Relaxed structures from a DFT study of interstitial H in amorphous In-Ga oxide (In:Ga = 1:1)

They can include metastable forms and reference structures, such as a clean host or a free molecule. Learned potentials proposed many of the starting structures, and made any amorphous part.

A periodic cell (Ga36HIn36O108, charge +1), relaxed in r2SCAN:
181
Lattice="13.2648 0 0 0 13.2648 0 0 0 13.2648" pbc="T T T"
In 3.82 0.257 0.079
In 3.313 3.392 0.347
O 8.118 4.789 0.32
Ga 6.99 3.279 0.379
O 1.192 3.751 0.459
O 7.666 11.974 0.711
In 12.731 2.482 0.84
Ga 7.036 6.223 0.779
In 7.519 9.756 0.824
O 8.13 1.952 0.916
O 11.891 8.395 0.894
O 9.598 9.921 0.885
O 8.088 7.729 0.956
O 5.343 3.257 1.137
In 4.166 10.034 1.329
Ga 10.47 11.512 1.342
O 2.859 1.513 1.449
O 3.342 5.232 1.404
O 4.499 12.067 1.377
O 10.645 2.859 1.458
O 10.534 5.771 1.489
O 4.093 8.009 1.531
In 0.607 8.476 1.496
O 1.904 10.176 1.63
In 0.815 12.134 1.576
In 10.077 7.889 1.904
Ga 6.27 12.195 1.912
O 13.166 0.769 1.984
O 9.975 13.127 2.095
O 12.12 11.444 2.324
In 1.478 4.867 2.447
Ga 11.13 4.365 2.476
O 6.401 5.817 2.492
O 0.623 6.716 2.531
O 6.583 10.478 2.579
O 12.908 3.758 2.693
O 6.461 0.471 2.839
In 8.416 1.113 2.806
In 4.882 4.234 2.928
Ga 2.469 1.711 3.213
In 11.591 0.309 3.319
O 2.841 3.498 3.35
O 10.468 9.533 3.332
In 4.263 7.586 3.547
O 1.605 12.172 3.535
O 4.182 9.858 3.57
O 0.215 9.23 3.676
H 9.37 3.531 3.85
O 9.016 7.386 3.776
Ga 7.271 6.655 3.883
In 2.155 10.147 3.904
Ga 12.053 10.364 3.915
O 8.712 2.845 4.066
O 10.837 4.459 4.274
O 4.243 5.629 4.331
O 5.84 2.955 4.374
O 6.141 7.977 4.408
O 3.495 0.87 4.469
O 0.984 1.657 4.583
In 0.407 7.182 4.579
O 2.46 7.926 4.612
In 6.048 10.141 4.614
In 5.516 0.88 4.676
O 11.319 1.813 4.705
O 8.931 0.321 4.788
In 12.795 3.377 4.814
O 1.112 5.146 4.767
Ga 9.613 9.079 4.869
O 12.363 12.16 4.853
Ga 0.746 13.049 4.883
O 7.768 5.365 5.125
In 9.889 6.014 5.272
O 11.757 7.022 5.291
O 6.109 12.226 5.272
O 8.178 10.143 5.422
Ga 9.579 1.909 5.538
Ga 2.861 5.171 5.451
Ga 6.934 3.786 5.587
O 11.376 9.847 5.702
O 2.264 10.123 5.982
In 8.041 12.199 6.097
In 2.614 1.612 6.265
O 9.522 7.963 6.41
O 7.819 2.415 6.501
Ga 2.593 8.306 6.508
O 1.619 13.042 6.491
O 2.648 3.699 6.573
O 3.377 6.514 6.742
O 5.868 9.444 6.723
O 4.628 1.513 6.91
O 12.802 3.848 6.916
O 0.834 7.743 6.875
In 11.651 11.462 6.941
O 5.736 4.343 7.014
In 11.624 8.102 7.061
O 9.878 5.131 7.17
Ga 2.146 11.428 7.209
O 10.249 2.289 7.315
In 7.779 8.807 7.263
O 9.728 12.328 7.32
O 12.084 0.145 7.402
In 5.235 6.315 7.567
O 3.877 11.713 7.738
Ga 1.193 3.76 7.788
Ga 11.122 3.896 7.751
O 7.198 6.837 7.806
Ga 4.972 3.016 8.001
Ga 4.827 10.158 7.996
O 6.931 12.274 7.978
O 3.468 8.873 8.094
O 0.529 11.24 8.095
O 1.457 1.988 8.245
Ga 10.469 0.633 8.279
In 5.188 13.26 8.286
Ga 8.04 2.334 8.351
Ga 8.585 5.726 8.411
Ga 0.846 6.823 8.488
O 12.291 6.795 8.535
O 11.483 9.735 8.501
O 8.37 10.092 8.728
O 1.704 5.219 8.837
In 0.176 0.183 8.875
O 6.288 2.084 8.97
O 8.778 0.82 9.111
O 8.348 3.999 9.181
O 9.559 7.006 9.332
Ga 8.274 12.12 9.266
O 3.825 3.434 9.417
O 11.358 4.202 9.525
O 4.784 6.087 9.62
Ga 9.968 9.948 9.586
In 0.038 10.01 9.723
O 11.586 1.047 9.814
O 1.403 8.002 9.818
O 5.056 10.176 9.839
O 4.191 0.632 9.91
Ga 3.259 5.113 10.008
O 10.009 11.767 9.964
In 3.266 9.052 10.212
O 1.63 0.103 10.255
In 2.452 1.96 10.253
In 11.366 6.188 10.269
O 12.815 11.859 10.72
O 7.522 5.92 10.821
O 0.695 3.014 10.928
O 1.853 10.404 10.852
O 7.323 11.688 10.92
In 5.489 1.799 10.985
In 11.787 2.805 10.984
Ga 8.705 7.436 10.979
O 7.017 8.351 10.987
Ga 8.088 4.186 11.052
Ga 5.809 6.865 11.121
O 0.009 5.989 11.188
O 12.498 8.752 11.207
O 9.667 9.078 11.171
Ga 6.335 10.089 11.157
Ga 1.282 12.041 11.438
In 11.023 12.889 11.429
Ga 0.659 7.642 11.542
O 4.176 7.823 11.517
O 6.744 3.187 11.787
O 2.686 5.05 11.762
O 9.625 3.457 11.917
O 10.089 6.411 11.928
Ga 0.737 4.512 12.041
O 9.129 0.456 12.135
O 3.604 2.034 12.084
Ga 7.516 12.868 12.391
O 5.852 0.424 12.519
O 11.544 1.406 12.619
In 11.119 9.485 12.585
O 12.049 4.172 12.68
O 5.637 6.154 12.857
O 5.78 10.011 12.946
O 11.354 11.533 12.983
Ga 10.221 4.949 13.081
O 1.618 7.719 13.052
O 1.884 12.544 13.077
Ga 9.729 1.922 13.188
In 3.559 6.741 13.21

A periodic cell (Ga36HIn36O108, charge +1), relaxed in HSE06:
181
Lattice="13.2648 0 0 0 13.2648 0 0 0 13.2648" pbc="T T T"
In 3.816 0.243 0.075
O 8.103 4.792 0.33
Ga 6.992 3.28 0.394
In 3.297 3.357 0.395
O 1.18 3.734 0.445
O 7.658 11.966 0.705
In 12.721 2.485 0.828
Ga 7.033 6.225 0.794
In 7.517 9.75 0.846
O 8.143 1.962 0.932
O 11.881 8.411 0.903
O 9.59 9.916 0.899
O 8.083 7.731 0.992
O 5.343 3.265 1.152
In 4.156 10.027 1.348
Ga 10.471 11.506 1.346
O 10.656 2.887 1.426
O 3.317 5.226 1.369
O 4.507 12.047 1.353
O 2.866 1.476 1.457
O 10.543 5.78 1.473
O 4.07 8.011 1.544
In 0.599 8.471 1.492
O 1.896 10.164 1.643
In 0.826 12.128 1.584
In 10.074 7.891 1.909
Ga 6.268 12.187 1.903
O 13.147 0.756 1.951
O 9.972 13.097 2.143
O 12.129 11.431 2.311
In 1.476 4.877 2.438
Ga 11.135 4.376 2.463
O 6.407 5.811 2.506
O 0.628 6.723 2.534
O 6.58 10.481 2.586
O 12.91 3.766 2.687
O 6.471 0.457 2.834
In 8.421 1.101 2.811
In 4.893 4.231 2.937
Ga 2.476 1.71 3.218
In 11.61 0.302 3.307
O 2.846 3.493 3.282
O 10.479 9.516 3.342
O 1.616 12.162 3.531
In 4.258 7.59 3.553
O 4.178 9.859 3.578
O 0.221 9.229 3.687
H 9.39 3.514 3.85
O 9.021 7.378 3.788
Ga 7.272 6.654 3.894
In 2.155 10.138 3.915
Ga 12.059 10.359 3.909
O 8.732 2.83 4.057
O 10.836 4.467 4.256
O 4.216 5.628 4.3
O 5.849 2.948 4.385
O 6.135 7.98 4.395
O 3.509 0.9 4.482
O 0.99 1.649 4.562
In 0.41 7.179 4.577
O 2.462 7.925 4.622
In 6.049 10.14 4.616
In 5.523 0.868 4.656
O 11.317 1.804 4.678
O 1.123 5.153 4.747
O 8.886 0.331 4.808
In 12.788 3.362 4.793
O 12.376 12.166 4.836
Ga 9.615 9.08 4.874
Ga 0.762 13.045 4.875
O 7.77 5.361 5.131
In 9.902 6.014 5.268
O 11.768 7.026 5.306
O 6.115 12.227 5.266
O 8.18 10.142 5.421
Ga 9.578 1.9 5.533
Ga 2.859 5.19 5.454
Ga 6.93 3.788 5.602
O 11.383 9.858 5.704
O 2.271 10.12 5.989
In 8.035 12.192 6.106
In 2.621 1.61 6.276
O 9.529 7.971 6.414
O 7.838 2.448 6.521
O 2.63 3.696 6.546
Ga 2.594 8.3 6.516
O 1.645 13.038 6.471
O 3.413 6.518 6.729
O 5.888 9.468 6.731
O 4.618 1.508 6.941
O 12.805 3.841 6.886
O 0.846 7.729 6.882
In 11.643 11.465 6.934
O 5.724 4.331 7.027
In 11.624 8.114 7.061
O 9.887 5.123 7.158
Ga 2.152 11.429 7.21
O 10.279 2.272 7.288
In 7.782 8.803 7.263
O 9.733 12.333 7.306
O 12.093 0.12 7.425
In 5.24 6.29 7.597
Ga 11.128 3.879 7.726
Ga 1.191 3.758 7.769
O 7.198 6.831 7.792
O 3.881 11.701 7.755
Ga 4.971 3.004 8.022
Ga 4.825 10.144 8.005
O 6.932 12.306 7.986
O 3.473 8.863 8.101
O 0.55 11.256 8.112
O 1.456 1.99 8.238
Ga 10.47 0.631 8.272
In 5.173 13.252 8.299
Ga 8.026 2.338 8.366
Ga 8.587 5.713 8.387
Ga 0.834 6.834 8.502
O 11.495 9.752 8.5
O 12.282 6.835 8.552
O 8.386 10.094 8.71
O 1.694 5.226 8.813
In 0.171 0.178 8.9
O 6.285 2.095 8.998
O 8.784 0.826 9.099
O 8.344 4.006 9.187
O 9.551 6.972 9.327
Ga 8.268 12.125 9.27
O 3.805 3.447 9.41
O 11.372 4.178 9.5
O 4.774 6.091 9.631
Ga 9.975 9.959 9.581
In 0.041 10.038 9.734
O 11.583 1.046 9.814
O 1.401 8.006 9.829
O 5.058 10.158 9.845
O 4.192 0.66 9.909
Ga 3.24 5.124 10
O 9.999 11.773 9.967
In 11.353 6.147 10.248
In 3.261 9.052 10.215
O 1.617 0.136 10.279
In 2.453 1.975 10.254
O 12.823 11.883 10.731
O 7.506 5.923 10.841
O 1.872 10.432 10.819
O 0.698 3.027 10.911
O 7.318 11.681 10.919
In 5.48 1.803 11.006
In 11.808 2.8 10.972
Ga 8.706 7.425 10.963
O 7.024 8.351 10.987
Ga 8.072 4.195 11.06
Ga 5.805 6.877 11.139
O 9.697 9.054 11.147
O 13.246 6.002 11.192
O 12.54 8.825 11.248
Ga 6.33 10.081 11.169
Ga 1.294 12.05 11.438
In 11.01 12.896 11.428
Ga 0.646 7.648 11.545
O 4.166 7.827 11.519
O 2.654 5.08 11.738
O 6.746 3.176 11.801
O 9.612 3.471 11.916
O 10.089 6.392 11.903
Ga 0.744 4.52 12.027
O 9.116 0.462 12.136
O 3.599 2.039 12.1
Ga 7.511 12.859 12.389
O 5.84 0.408 12.508
O 11.53 1.417 12.603
In 11.108 9.485 12.59
O 12.049 4.165 12.652
O 5.633 6.189 12.876
O 5.795 9.993 12.959
O 11.303 11.531 12.968
Ga 10.238 4.947 13.07
O 1.605 7.717 13.055
O 1.892 12.519 13.085
Ga 9.718 1.941 13.166
In 3.549 6.748 13.211

A periodic cell (Ga36In36O108), relaxed in r2SCAN:
180
Lattice="13.2648 0 0 0 13.2648 0 0 0 13.2648" pbc="T T T"
In 3.821 0.25 0.083
In 3.298 3.391 0.336
O 8.095 4.766 0.328
Ga 6.961 3.264 0.363
O 1.179 3.733 0.459
O 7.676 11.932 0.67
Ga 7.029 6.204 0.792
In 7.515 9.727 0.81
O 8.075 1.919 0.887
In 12.683 2.49 0.886
O 11.881 8.336 0.907
O 9.593 9.901 0.915
O 8.094 7.703 0.955
O 5.316 3.265 1.125
Ga 10.418 11.533 1.333
O 2.854 1.507 1.444
O 3.313 5.234 1.401
In 4.189 10.055 1.359
O 4.538 12.083 1.386
O 10.575 2.772 1.515
O 4.1 8.027 1.542
In 0.602 8.483 1.51
O 10.468 5.67 1.592
O 1.898 10.185 1.645
In 0.781 12.142 1.59
In 10.077 7.836 1.934
Ga 6.325 12.208 1.908
O 13.129 0.757 2.005
O 9.927 13.162 2.043
O 12.07 11.446 2.335
In 1.426 4.852 2.431
O 6.392 5.81 2.506
O 0.654 6.732 2.548
Ga 10.951 4.221 2.637
O 6.572 10.467 2.56
O 12.847 3.752 2.681
In 8.434 1.262 2.848
O 6.52 0.462 2.856
In 4.848 4.242 2.922
Ga 2.467 1.704 3.21
In 11.515 0.282 3.331
O 2.81 3.497 3.332
O 10.474 9.493 3.352
O 1.584 12.18 3.542
In 4.251 7.601 3.562
O 4.176 9.874 3.595
O 0.203 9.238 3.679
O 9.006 7.379 3.792
Ga 7.263 6.646 3.9
In 2.141 10.159 3.914
Ga 12.034 10.362 3.929
O 8.672 2.924 4.124
O 5.812 2.947 4.328
O 4.213 5.642 4.316
O 10.995 4.5 4.427
O 6.141 7.986 4.401
O 3.498 0.858 4.455
O 1.007 1.664 4.598
In 0.388 7.182 4.589
O 2.447 7.932 4.627
In 6.066 10.153 4.615
In 5.516 0.881 4.663
O 11.39 1.837 4.669
O 9.12 0.296 4.752
In 12.851 3.405 4.829
O 1.11 5.151 4.773
Ga 9.614 9.066 4.89
O 12.348 12.154 4.865
Ga 0.715 13.064 4.885
O 7.768 5.395 5.167
Ga 7.2 3.636 5.319
In 9.884 5.997 5.284
O 11.736 7.079 5.298
O 6.15 12.24 5.252
O 8.186 10.157 5.427
Ga 9.648 1.985 5.456
Ga 2.858 5.184 5.462
O 11.362 9.854 5.727
O 2.219 10.119 5.989
In 8.092 12.254 6.052
In 2.62 1.6 6.259
O 9.505 7.961 6.434
O 7.81 2.292 6.491
Ga 2.583 8.299 6.52
O 1.608 13.037 6.488
O 2.652 3.696 6.568
O 5.852 9.452 6.717
O 3.402 6.518 6.751
O 4.628 1.488 6.893
O 0.833 7.715 6.892
O 12.834 3.862 6.952
O 5.806 4.29 6.965
In 11.647 11.462 6.962
In 11.603 8.094 7.094
O 9.897 5.157 7.203
Ga 2.136 11.427 7.215
O 10.277 2.319 7.276
In 7.759 8.815 7.267
O 12.087 0.153 7.394
O 9.721 12.316 7.37
In 5.279 6.205 7.534
O 3.878 11.72 7.718
Ga 1.218 3.754 7.806
Ga 11.143 3.911 7.755
O 7.2 6.848 7.843
Ga 5.009 3.011 7.949
O 6.959 12.282 7.944
Ga 4.806 10.154 7.991
O 3.409 8.919 8.101
O 0.52 11.248 8.116
O 1.471 1.974 8.245
Ga 10.475 0.676 8.252
Ga 8.024 2.324 8.327
In 5.21 13.255 8.278
Ga 8.581 5.721 8.42
Ga 0.841 6.81 8.509
O 11.479 9.721 8.531
O 12.286 6.79 8.571
O 8.369 10.072 8.746
In 0.174 0.188 8.877
O 1.72 5.215 8.857
O 6.282 2.046 8.961
O 8.801 0.836 9.111
O 8.335 3.985 9.177
Ga 8.309 12.116 9.221
O 3.844 3.412 9.393
O 9.561 6.982 9.373
O 11.345 4.185 9.545
O 4.803 6.067 9.612
Ga 9.957 9.92 9.619
In 0.033 10.006 9.744
O 11.589 1.042 9.812
O 1.388 7.995 9.839
O 5.055 10.151 9.831
O 4.185 0.595 9.905
Ga 3.287 5.088 10.01
O 10.007 11.734 9.992
In 2.462 1.951 10.243
In 3.258 9.043 10.22
O 1.611 0.11 10.277
In 11.354 6.16 10.303
O 12.814 11.851 10.742
O 7.524 5.898 10.849
O 0.685 3.006 10.916
O 1.857 10.408 10.856
O 7.314 11.682 10.883
In 5.48 1.781 10.966
In 11.77 2.79 11.008
Ga 8.702 7.407 11.018
O 7.016 8.332 10.997
Ga 8.09 4.16 11.051
Ga 5.806 6.847 11.119
Ga 6.343 10.079 11.142
O -0.001 5.975 11.223
O 12.5 8.76 11.244
O 9.659 9.052 11.205
In 11.019 12.878 11.428
O 4.16 7.791 11.508
Ga 1.279 12.04 11.454
Ga 0.649 7.632 11.563
O 6.718 3.184 11.77
O 2.693 5.02 11.761
O 9.611 3.433 11.94
Ga 0.738 4.488 12.043
O 10.09 6.385 11.98
O 9.116 0.436 12.114
O 3.6 2.022 12.078
Ga 7.506 12.845 12.362
O 5.846 0.408 12.505
O 11.524 1.39 12.636
In 11.107 9.466 12.624
O 12.026 4.144 12.713
O 5.63 6.157 12.868
O 5.776 9.994 12.931
O 11.33 11.521 12.989
Ga 10.206 4.917 13.141
O 1.617 7.722 13.066
O 1.883 12.529 13.095
Ga 9.698 1.874 13.203
In 3.559 6.748 13.227

A periodic cell (Ga36HIn36O108, charge -1), relaxed in r2SCAN:
181
Lattice="13.2648 0 0 0 13.2648 0 0 0 13.2648" pbc="T T T"
In 3.913 0.238 0.095
O 7.973 4.63 0.2
Ga 6.95 3.074 0.366
In 3.354 3.337 0.391
O 1.272 3.737 0.43
Ga 6.94 6.07 0.684
O 8.027 7.559 0.728
In 7.549 9.648 0.73
O 7.738 11.887 0.685
O 8.146 1.809 0.896
O 11.877 8.212 0.931
In 12.763 2.553 0.957
O 9.595 9.622 1.056
O 5.345 3.171 1.186
In 4.233 10.011 1.319
O 3.394 5.209 1.42
O 4.583 12.042 1.387
O 2.902 1.452 1.472
O 10.668 2.643 1.497
O 4.189 7.98 1.504
In 0.596 8.519 1.527
O 10.267 5.411 1.644
O 1.97 10.177 1.645
In 0.907 12.176 1.59
In 9.991 7.549 1.689
Ga 10.429 11.269 1.67
Ga 6.363 12.127 1.916
O 13.209 0.763 1.99
O 12.312 11.332 2.214
O 9.99 12.989 2.267
In 1.521 4.832 2.477
O 6.442 5.814 2.465
O 0.842 6.763 2.531
O 6.587 10.347 2.471
O 13.071 3.676 2.733
Ga 10.299 3.898 2.832
O 6.537 0.386 2.88
In 8.476 1.091 2.853
In 4.915 4.238 2.964
Ga 2.569 1.676 3.247
In 11.634 0.381 3.317
O 2.924 3.466 3.353
In 4.237 7.58 3.53
O 10.357 10.241 3.468
O 4.195 9.807 3.558
O 1.696 12.212 3.563
O 9.114 7.557 3.672
O 0.204 9.236 3.666
O 8.96 2.936 3.753
Ga 7.362 6.73 3.78
In 2.181 10.167 3.883
Ga 12.146 10.498 3.949
O 5.955 3.042 4.369
O 11.002 4.561 4.398
O 4.265 5.668 4.367
O 6.16 7.95 4.378
O 3.627 0.896 4.521
In 0.437 7.198 4.544
In 6.114 10.041 4.524
O 1.08 1.64 4.621
In 5.654 0.871 4.748
O 11.398 1.897 4.69
O 2.469 7.982 4.655
In 12.853 3.484 4.783
O 1.192 5.212 4.802
Ga 9.654 9.218 4.826
O 12.413 12.218 4.827
O 8.956 0.476 4.903
Ga 0.816 13.039 4.937
O 7.856 5.499 5.057
O 6.093 11.974 5.155
In 9.95 6.067 5.323
O 11.807 7.087 5.274
Ga 9.629 2.155 5.441
O 8.147 10.112 5.513
Ga 6.912 3.99 5.602
Ga 2.909 5.309 5.551
O 11.474 9.835 5.73
O 2.077 10.215 5.947
In 7.959 12.288 6.069
H 6.679 0.842 6.245
In 2.604 1.693 6.24
O 9.598 8.013 6.347
O 8.079 2.884 6.495
Ga 2.533 8.432 6.532
O 2.687 3.81 6.623
O 1.625 13.074 6.599
O 3.405 6.69 6.809
O 12.864 3.912 6.925
O 0.811 7.788 6.926
O 4.472 1.7 7.045
O 5.699 4.535 6.997
O 5.789 8.99 6.987
In 11.563 11.413 7.017
In 11.703 8.109 7.074
O 12.025 0.094 7.341
O 10.358 2.323 7.313
O 9.994 5.227 7.265
In 7.864 8.781 7.29
Ga 2.213 11.406 7.295
O 9.631 12.255 7.389
In 5.337 6.61 7.527
O 4.001 11.785 7.587
Ga 1.228 3.841 7.81
Ga 11.195 3.922 7.781
O 7.355 6.797 7.84
Ga 4.958 3.194 8.004
Ga 4.904 10.229 7.999
O 6.857 12.076 8.001
In 5.281 0.123 8.138
O 3.242 9.252 8.093
O 1.476 2.057 8.241
O 0.583 11.313 8.228
Ga 10.471 0.665 8.262
Ga 8.1 2.452 8.326
Ga 8.677 5.705 8.524
Ga 0.855 6.874 8.537
O 12.305 6.807 8.595
O 11.514 9.724 8.566
In 0.261 0.274 8.672
O 8.431 10.016 8.799
O 6.318 2.171 8.866
O 1.74 5.288 8.868
O 8.745 0.838 8.994
Ga 8.344 12.047 9.17
O 8.434 4.016 9.324
O 3.866 3.506 9.486
O 9.614 6.994 9.483
O 11.45 4.171 9.575
O 4.806 6.213 9.569
Ga 10.005 9.893 9.7
O 4.213 0.606 9.831
O 11.644 0.972 9.784
In 0.054 10.047 9.82
O 5.074 10.182 9.839
O 1.413 8.034 9.877
Ga 3.31 5.2 10.008
O 10.063 11.732 9.983
In 2.506 1.95 10.242
In 3.278 9.107 10.225
O 1.483 0.177 10.286
In 11.396 6.153 10.34
In 5.525 1.732 10.909
O 0.764 3.044 10.888
O 7.538 5.926 10.921
O 1.905 10.472 10.87
O 7.394 11.667 10.888
In 11.885 2.713 10.989
O 7.036 8.351 10.99
Ga 5.798 6.904 11.114
Ga 8.726 7.404 11.123
Ga 6.379 10.102 11.12
O 12.797 11.688 11.091
Ga 8.113 4.204 11.245
O 0.025 5.986 11.258
O 12.488 8.739 11.273
O 9.673 9.051 11.298
O 4.165 7.863 11.534
Ga 1.3 12.087 11.479
In 11.044 12.821 11.511
Ga 0.665 7.646 11.587
O 2.705 5.129 11.749
O 6.773 3.06 11.759
O 9.702 3.415 11.991
Ga 0.82 4.501 12.035
O 9.147 0.467 12.054
O 3.662 2.009 12.08
O 10.157 6.344 12.075
Ga 7.585 12.819 12.378
O 5.908 0.38 12.485
O 11.608 1.363 12.626
O 12.137 4.108 12.718
In 11.152 9.493 12.697
O 5.537 6.066 12.779
O 5.806 10.006 12.901
Ga 10.405 4.817 13.14
O 1.628 7.779 13.084
O 10.958 11.484 13.133
O 1.99 12.55 13.091
Ga 9.771 1.838 13.187
In 3.527 6.731 13.212

A periodic cell (Ga36HIn36O108, charge -1), relaxed in HSE06:
181
Lattice="13.2648 0 0 0 13.2648 0 0 0 13.2648" pbc="T T T"
In 3.898 0.227 0.086
O 7.939 4.641 0.203
Ga 6.946 3.08 0.379
In 3.34 3.302 0.448
O 1.268 3.723 0.408
Ga 6.932 6.085 0.697
In 7.548 9.651 0.749
O 7.723 11.888 0.674
O 8.021 7.57 0.779
O 8.158 1.831 0.912
O 11.855 8.216 0.945
In 12.766 2.555 0.953
O 9.588 9.632 1.056
O 5.343 3.178 1.201
In 4.221 10.004 1.334
O 3.37 5.208 1.387
O 4.583 12.025 1.356
O 2.912 1.419 1.486
O 10.683 2.641 1.495
O 4.155 7.983 1.516
In 0.583 8.514 1.532
O 10.256 5.411 1.621
In 0.909 12.16 1.6
In 9.984 7.551 1.704
O 1.962 10.159 1.66
Ga 10.453 11.264 1.66
Ga 6.353 12.131 1.897
O 13.189 0.742 1.957
O 12.327 11.292 2.191
O 10.002 12.968 2.292
In 1.525 4.848 2.467
O 6.446 5.816 2.479
O 0.809 6.761 2.534
O 6.583 10.36 2.469
O 13.115 3.657 2.727
In 8.486 1.075 2.85
Ga 10.281 3.897 2.814
O 6.551 0.373 2.879
In 4.933 4.244 2.97
In 11.643 0.4 3.303
Ga 2.581 1.684 3.255
O 2.94 3.469 3.288
In 4.238 7.588 3.535
O 10.375 10.213 3.468
O 4.195 9.806 3.562
O 1.703 12.19 3.561
O 8.971 2.916 3.749
O 9.12 7.547 3.681
O 0.212 9.238 3.685
Ga 7.363 6.726 3.795
In 2.183 10.152 3.897
Ga 12.153 10.502 3.945
O 4.245 5.671 4.336
O 5.962 3.058 4.377
O 11.009 4.586 4.353
O 6.162 7.963 4.361
O 3.647 0.924 4.529
In 0.44 7.195 4.542
In 6.124 10.048 4.505
O 1.099 1.632 4.604
In 5.666 0.872 4.73
O 11.401 1.907 4.665
O 2.469 7.974 4.657
In 12.843 3.496 4.76
O 1.202 5.216 4.785
Ga 9.655 9.216 4.828
O 12.418 12.238 4.785
O 8.94 0.472 4.904
Ga 0.824 13.039 4.916
O 7.869 5.493 5.061
O 6.103 11.963 5.157
In 9.969 6.069 5.32
O 11.824 7.088 5.292
Ga 9.63 2.137 5.437
Ga 2.912 5.308 5.542
O 8.15 10.105 5.515
Ga 6.922 3.983 5.618
O 11.483 9.853 5.742
O 2.136 10.196 5.963
In 7.949 12.29 6.073
H 6.665 0.879 6.214
In 2.605 1.682 6.246
O 9.613 8.017 6.347
O 8.09 2.882 6.518
Ga 2.542 8.406 6.541
O 2.676 3.796 6.595
O 1.64 13.065 6.569
O 3.437 6.675 6.787
O 12.871 3.913 6.898
O 0.821 7.78 6.936
O 5.699 4.518 7.013
O 5.806 8.965 7.029
In 11.513 11.408 7.029
O 4.447 1.675 7.093
In 11.715 8.125 7.071
O 10.004 5.207 7.245
O 10.399 2.307 7.27
In 7.873 8.77 7.29
Ga 2.216 11.418 7.282
O 12.036 0.05 7.373
O 9.621 12.278 7.385
In 5.343 6.593 7.554
O 4.003 11.744 7.621
Ga 1.231 3.834 7.791
Ga 11.207 3.905 7.757
O 7.363 6.78 7.816
Ga 4.956 3.176 8.018
Ga 4.874 10.17 8.024
O 6.879 12.152 8.004
O 3.26 9.171 8.123
In 5.245 0.098 8.173
O 1.464 2.051 8.234
Ga 10.483 0.683 8.26
Ga 8.074 2.452 8.349
O 0.635 11.327 8.261
Ga 8.679 5.682 8.493
O 12.296 6.843 8.606
Ga 0.845 6.885 8.553
O 11.525 9.747 8.569
In 0.26 0.26 8.706
O 1.732 5.294 8.84
O 8.451 10.029 8.767
O 6.306 2.169 8.895
O 8.77 0.864 9.002
Ga 8.347 12.072 9.171
O 8.423 4.02 9.331
O 3.844 3.516 9.478
O 9.605 6.958 9.464
O 11.453 4.148 9.553
O 4.802 6.214 9.579
Ga 10.005 9.915 9.694
O 11.654 0.987 9.778
In 0.057 10.077 9.837
O 4.211 0.621 9.857
O 1.396 8.04 9.895
O 5.055 10.184 9.861
Ga 3.295 5.212 9.994
O 10.053 11.746 9.99
In 2.507 1.967 10.245
O 1.494 0.203 10.303
In 11.382 6.117 10.31
In 3.257 9.115 10.251
In 5.513 1.74 10.935
O 0.77 3.062 10.871
O 7.523 5.934 10.941
O 1.901 10.486 10.887
O 7.388 11.663 10.885
In 11.911 2.711 10.98
O 7.035 8.355 10.973
Ga 5.789 6.918 11.126
Ga 8.723 7.396 11.085
Ga 6.371 10.1 11.13
O 12.802 11.747 11.054
Ga 8.098 4.217 11.262
O 13.255 5.995 11.262
O 12.516 8.806 11.311
O 9.69 9.03 11.268
O 4.152 7.869 11.536
Ga 1.301 12.106 11.481
In 11.036 12.828 11.519
Ga 0.64 7.649 11.595
O 2.673 5.178 11.718
O 6.774 3.051 11.771
O 9.688 3.437 12.004
Ga 0.83 4.514 12.022
O 10.16 6.336 12.041
O 9.141 0.466 12.07
O 3.653 2.018 12.1
Ga 7.578 12.815 12.371
O 5.896 0.372 12.482
O 11.595 1.375 12.606
O 12.14 4.097 12.705
In 11.126 9.475 12.701
O 5.531 6.111 12.797
O 5.82 9.986 12.913
Ga 10.43 4.831 13.121
O 1.602 7.767 13.093
O 10.964 11.468 13.116
O 1.984 12.538 13.103
Ga 9.766 1.86 13.176
In 3.512 6.738 13.209
